Relaxed structures from a DFT study of AlH(N(CH3)2) adsorbed on Al-terminated Al3Ti(110)

They can include metastable forms and reference structures, such as a clean host or a free molecule. Learned potentials proposed many of the starting structures, and made any amorphous part.

A slab (Al67C2H7NTi18), relaxed in rev-vdW-DF2 with the first 48 atoms held:
95
Lattice="10.842 0 0 -2.7105 12.9145 0 0 0 25" pbc="T T F"
Al 1.355 2.152 6
Al 4.066 2.152 6
Al 6.776 2.152 6
Al 9.487 2.152 6
Al -1.355 6.457 6
Al 1.355 6.457 6
Al 4.066 6.457 6
Al 6.776 6.457 6
Al -1.355 10.762 6
Al 1.355 10.762 6
Al 4.066 10.762 6
Al 6.776 10.762 6
Al 0 0 7.355
Ti 2.711 0 7.355
Al 5.421 0 7.355
Ti 8.132 0 7.355
Ti 0 4.305 7.355
Al 2.71 4.305 7.355
Ti 5.421 4.305 7.355
Al 8.132 4.305 7.355
Al 0 8.61 7.355
Ti 2.711 8.61 7.355
Al 5.421 8.61 7.355
Ti 8.131 8.61 7.355
Al 1.355 2.152 8.71
Al 4.066 2.152 8.71
Al 6.776 2.152 8.71
Al 9.487 2.152 8.71
Al -1.355 6.457 8.71
Al 1.355 6.457 8.71
Al 4.066 6.457 8.71
Al 6.776 6.457 8.71
Al -1.355 10.762 8.71
Al 1.355 10.762 8.71
Al 4.066 10.762 8.71
Al 6.776 10.762 8.71
Ti 0 0 10.066
Al 2.711 0 10.066
Ti 5.421 0 10.066
Al 8.132 0 10.066
Al 0 4.305 10.066
Ti 2.71 4.305 10.066
Al 5.421 4.305 10.066
Ti 8.132 4.305 10.066
Ti 0 8.61 10.066
Al 2.711 8.61 10.066
Ti 5.421 8.61 10.066
Al 8.131 8.61 10.066
Al 9.49 2.148 11.408
Al 1.357 2.155 11.407
Al 4.068 2.154 11.412
Al 6.778 2.151 11.409
Al 1.35 6.463 11.383
Al 4.058 6.457 11.446
Al 6.774 6.452 11.378
Al 9.483 6.454 11.403
Al -1.36 10.766 11.409
Al 1.354 10.771 11.387
Al 4.061 10.758 11.421
Al 6.769 10.762 11.406
Ti 2.703 0.006 12.786
Ti 0.004 4.304 12.775
Ti 5.434 4.31 12.787
Ti 2.683 8.606 12.776
Ti 8.122 8.607 12.776
Ti 5.415 12.905 12.794
Al 8.144 4.281 12.949
Al -0.036 8.627 12.911
Al 5.417 8.562 12.917
Al 10.834 0 12.969
Al 2.728 4.345 12.999
Al 2.704 12.905 12.984
Al 1.297 6.444 13.989
Al 6.824 6.428 14.003
Al 1.304 10.784 14.018
Al 9.486 2.15 14.065
Al 1.358 2.157 14.056
Al 4.069 2.165 14.064
Al 6.769 2.153 14.064
Al 9.482 6.461 14.056
Al 4.063 10.731 14.068
Al 6.763 10.748 14.054
Al -1.38 10.756 14.065
Al 4.142 6.444 14.23
Al 2.603 8.454 15.465
N 3.909 7.095 16.114
H 5.565 8.429 16.125
H 2.396 5.659 16.551
C 5.099 7.669 16.771
H 1.812 8.951 16.779
C 3.298 6.093 17.013
H 5.851 6.887 16.984
H 4.007 5.269 17.213
H 4.819 8.145 17.729
H 3.007 6.554 17.972

A slab (Al67C2H7NTi18), relaxed in rev-vdW-DF2 with the first 48 atoms held:
95
Lattice="10.842 0 0 -2.7105 12.9145 0 0 0 25" pbc="T T F"
Al 1.355 2.152 6
Al 4.066 2.152 6
Al 6.776 2.152 6
Al 9.487 2.152 6
Al -1.355 6.457 6
Al 1.355 6.457 6
Al 4.066 6.457 6
Al 6.776 6.457 6
Al -1.355 10.762 6
Al 1.355 10.762 6
Al 4.066 10.762 6
Al 6.776 10.762 6
Al 0 0 7.355
Ti 2.711 0 7.355
Al 5.421 0 7.355
Ti 8.132 0 7.355
Ti 0 4.305 7.355
Al 2.71 4.305 7.355
Ti 5.421 4.305 7.355
Al 8.132 4.305 7.355
Al 0 8.61 7.355
Ti 2.711 8.61 7.355
Al 5.421 8.61 7.355
Ti 8.131 8.61 7.355
Al 1.355 2.152 8.71
Al 4.066 2.152 8.71
Al 6.776 2.152 8.71
Al 9.487 2.152 8.71
Al -1.355 6.457 8.71
Al 1.355 6.457 8.71
Al 4.066 6.457 8.71
Al 6.776 6.457 8.71
Al -1.355 10.762 8.71
Al 1.355 10.762 8.71
Al 4.066 10.762 8.71
Al 6.776 10.762 8.71
Ti 0 0 10.066
Al 2.711 0 10.066
Ti 5.421 0 10.066
Al 8.132 0 10.066
Al 0 4.305 10.066
Ti 2.71 4.305 10.066
Al 5.421 4.305 10.066
Ti 8.132 4.305 10.066
Ti 0 8.61 10.066
Al 2.711 8.61 10.066
Ti 5.421 8.61 10.066
Al 8.131 8.61 10.066
Al 1.357 2.151 11.417
Al 4.073 2.155 11.395
Al 6.781 2.161 11.405
Al 9.488 2.154 11.389
Al 1.348 6.459 11.412
Al 4.059 6.456 11.41
Al 6.77 6.457 11.411
Al 9.481 6.461 11.412
Al -1.354 10.76 11.443
Al 1.36 10.758 11.37
Al 4.069 10.756 11.405
Al 6.778 10.759 11.378
Ti 0.038 12.911 12.737
Ti 8.145 0.001 12.778
Ti -0.019 4.308 12.785
Ti 5.411 4.305 12.788
Ti 2.699 8.611 12.783
Ti 8.113 8.617 12.791
Al 5.462 0.009 12.874
Al 5.4 8.588 12.949
Al 2.705 4.303 12.998
Al 8.114 4.323 12.96
Al -0.013 8.633 13.004
Al -2.688 12.906 12.966
Al 4.071 2.132 14.027
Al 9.436 2.163 14.025
Al 6.724 10.735 13.995
Al 1.369 10.793 13.974
Al 6.758 2.149 14.059
Al 1.339 6.457 14.064
Al 4.047 6.463 14.067
Al 6.764 6.462 14.068
Al 9.474 6.464 14.066
Al 4.049 10.77 14.054
Al 1.278 2.267 14.174
Al -1.43 10.683 14.237
Al 2.231 0.086 15.238
H 1.409 1.506 15.873
N -1.261 11.493 16.182
H 7.665 12.416 16.256
H 0.572 10.481 16.579
C 8.305 11.772 16.876
C -0.407 10.661 17.054
H 7.761 10.833 17.082
H -0.88 9.68 17.236
H -2.351 12.285 17.836
H -0.235 11.154 18.026
